Relaxed surfaces of LiGeSe2 (P-1)

Miller indices refer to the conventional cell with roughly a = 6.8 Å, b = 8.7 Å, c = 10.6 Å, alpha = 74.5°, beta = 76.3°, gamma = 69.2°. A slab's termination, or an adsorbate's site, needn't be the most stable one. Unless it was free, the lattice is the bulk crystal's, which may come from another functional.

A (10-1) slab (18 Ge, 18 Li and 36 Se atoms), relaxed in r2SCAN:
72
Lattice="8.7387 0 0 -3.3513 12.9848 0 0 0 29.4502" pbc="T T F"
Se 1.705 5.879 6.901
Se 6.344 5.377 7.016
Ge 2.925 7.568 7.704
Li -0.272 6.907 8.256
Ge 5.238 7.084 8.273
Se 4.645 2.101 8.596
Li 6.81 0.819 8.722
Se 2.217 9.423 8.698
Se -2.103 8.797 8.844
Se 0.424 2.194 8.917
Ge 5.778 4.044 8.929
Li 2.249 4.55 9.28
Li 4.509 10.046 9.921
Ge -0.908 3.779 10.202
Se 4.593 5.703 10.219
Se -0.72 12.302 10.161
Se 0.275 5.718 10.585
Se 3.274 12.255 10.682
Ge 1.385 1.221 10.926
Li 4.63 1.21 11.215
Li -1.908 7.483 11.238
Ge 8.024 0.591 11.97
Se 0.408 9.163 12.028
Se 2.552 2.771 12.138
Se 7.074 2.775 12.292
Se 4.817 9.196 12.38
Ge -0.482 11.375 12.362
Li 0.531 4.485 13.233
Li 2.681 10.68 13.236
Ge -2.591 10.778 13.41
Se 7.06 6.277 13.726
Se 0.843 12.64 13.766
Se 2.809 6.117 14.044
Ge -0.435 8.173 14.093
Se 5.027 12.751 14.195
Li 2.248 1.463 14.725
Li 4.941 7.955 14.725
Se 4.856 3.159 15.255
Ge 1.579 7.737 15.357
Se -1.665 9.793 15.406
Se 0.301 3.27 15.684
Se 2.823 9.633 15.724
Ge 3.735 5.132 16.04
Li 7.201 5.23 16.215
Li 0.613 11.425 16.217
Ge 1.626 4.535 17.088
Se 5.066 6.714 17.07
Se 6.16 0.15 17.159
Se 1.943 0.154 17.312
Se 0.736 6.747 17.422
Ge 5.21 2.334 17.48
Li -0.135 1.715 18.235
Li 3.053 8.427 18.212
Ge 3.111 1.704 18.524
Se 6.609 3.654 18.768
Se 0.869 10.192 18.865
Se 5.29 10.207 19.232
Ge 2.052 12.131 19.248
Se 1.864 3.608 19.29
Li 5.373 5.864 19.53
Li -1.105 11.36 20.17
Se 4.071 0.731 20.533
Ge 4.105 11.866 20.522
Se 3.247 7.113 20.606
Li 6.424 2.106 20.728
Se -1.073 6.487 20.752
Se -0.15 0.824 20.854
Ge 4.644 8.826 21.177
Li 1.416 9.003 21.194
Ge -1.781 8.342 21.746
Se 3.539 10.533 22.434
Se -0.561 10.031 22.549
